Relaxed surfaces of BaLaPd2 (Pmmn)

Miller indices refer to the conventional cell with roughly a = 4.1 Å, b = 4.7 Å, c = 11.4 Å. A slab's termination, or an adsorbate's site, needn't be the most stable one. Unless it was free, the lattice is the bulk crystal's, which may come from another functional.

A (131) slab (16 Ba, 16 La and 32 Pd atoms), relaxed in r2SCAN:
64
Lattice="12.3941 0 0 -4.2036 12.6635 0 0 0 27.9454" pbc="T T F"
Pd 8.487 3.559 8.313
Ba -0.086 4.422 8.256
Pd 3.145 3.665 8.46
La 5.854 4.527 8.615
Ba 9.798 0.842 9.121
Pd 6.947 7.04 9.536
Ba -1.477 8.344 9.537
La 4.087 1.147 9.659
Pd 1.659 7.063 9.721
Pd 1.212 2.138 9.938
La 4.305 8.13 9.981
Pd 6.792 2.059 10.068
Pd 5.471 10.737 10.882
Ba 8.806 4.729 11.009
Pd -0.011 11.022 11.003
La 2.646 4.653 11.11
Ba -3.299 11.862 11.069
Pd -0.293 5.809 11.27
La 2.787 11.861 11.436
Pd 5.458 5.647 11.456
Pd 8.542 1.654 12.251
Pd 2.874 1.805 12.309
La 1.141 8.301 12.414
Ba 7.294 8.387 12.375
Ba -0.484 2.787 12.572
Pd -1.673 9.415 12.653
La 5.736 2.842 12.793
Pd 3.962 9.271 12.788
Pd 7.118 5.433 13.833
Pd 1.389 5.522 13.753
La -0.332 11.961 13.801
Ba 5.824 11.979 13.836
Pd 1.072 0.365 14.113
Ba -1.837 6.482 14.11
La 4.319 6.5 14.145
Pd 6.801 0.276 14.192
La 2.455 2.956 15.152
Pd 0.025 9.191 15.158
Pd 5.66 9.047 15.292
Ba 8.675 3.011 15.374
La 2.846 10.161 15.532
Pd 5.316 3.993 15.637
Ba -3.307 10.075 15.571
Pd -0.352 4.144 15.694
Pd 2.732 0.151 16.49
La 1.2 6.6 16.51
Pd 4.28 12.652 16.675
La 5.545 1.145 16.835
Ba 11.779 1.069 16.936
Ba 7.286 6.599 16.876
Pd 3.998 7.439 16.943
Pd -1.484 7.724 17.064
Pd 1.398 3.739 17.877
Pd 6.978 3.66 18.008
La -0.318 10.332 17.964
Pd 2.328 11.399 18.224
La 4.103 4.651 18.286
Ba 5.463 10.117 18.408
Pd -2.96 11.422 18.41
Ba -1.608 4.956 18.825
La 2.337 1.271 19.33
Pd 5.046 2.134 19.485
Pd -0.297 2.239 19.632
Ba 8.277 1.376 19.69

A (121) slab (12 Ba, 12 La and 24 Pd atoms), relaxed in r2SCAN:
48
Lattice="9.5499 0 0 3.637 11.8485 0 0 0 27.6364" pbc="T T F"
Ba 5.723 1.109 8.343
Pd 7.564 3.902 8.44
Pd 9.063 9.021 8.355
Ba 12.164 9.452 8.732
La 7.47 6.748 8.769
La 10.35 4.055 9.292
Pd 8.579 1.55 9.682
Pd 10.313 6.875 9.836
Pd 5.494 8.485 10.074
Pd 3.682 3.297 10.187
Ba 1.94 0.367 10.322
La 3.758 6.178 10.759
La 6.803 3.573 11.192
Ba 8.567 9.472 11.213
Pd 4.936 1.186 11.561
Pd 6.762 6.528 11.721
Pd 11.547 8.312 11.94
Pd 9.74 2.947 11.985
Ba 7.904 0.018 12.393
La 9.691 5.938 12.658
La 3.078 3.132 13.089
Ba 4.868 9.009 13.129
Pd 1.306 0.756 13.551
Pd 3.085 6.168 13.665
Pd 6.019 2.537 13.972
Pd 7.797 7.949 14.085
La 6.026 5.573 14.547
Ba 7.873 11.544 14.507
La 8.963 2.766 14.979
Ba 10.75 8.687 15.243
Pd 7.107 0.392 15.696
Pd 8.914 5.757 15.652
Pd 2.342 2.177 15.916
Pd 4.168 7.519 16.075
La 2.3 5.132 16.444
Ba 4.174 11.081 16.423
La 5.346 2.526 16.877
Ba 7.163 8.338 17.314
Pd 5.422 5.407 17.45
Pd 3.61 0.22 17.562
Pd 8.341 1.83 17.801
Pd 10.074 7.154 17.954
La 8.304 4.65 18.345
La 1.633 1.957 18.867
Ba 10.127 11.101 18.904
Pd 1.54 4.802 19.196
Ba 3.38 7.595 19.294
Pd 3.678 11.532 19.282
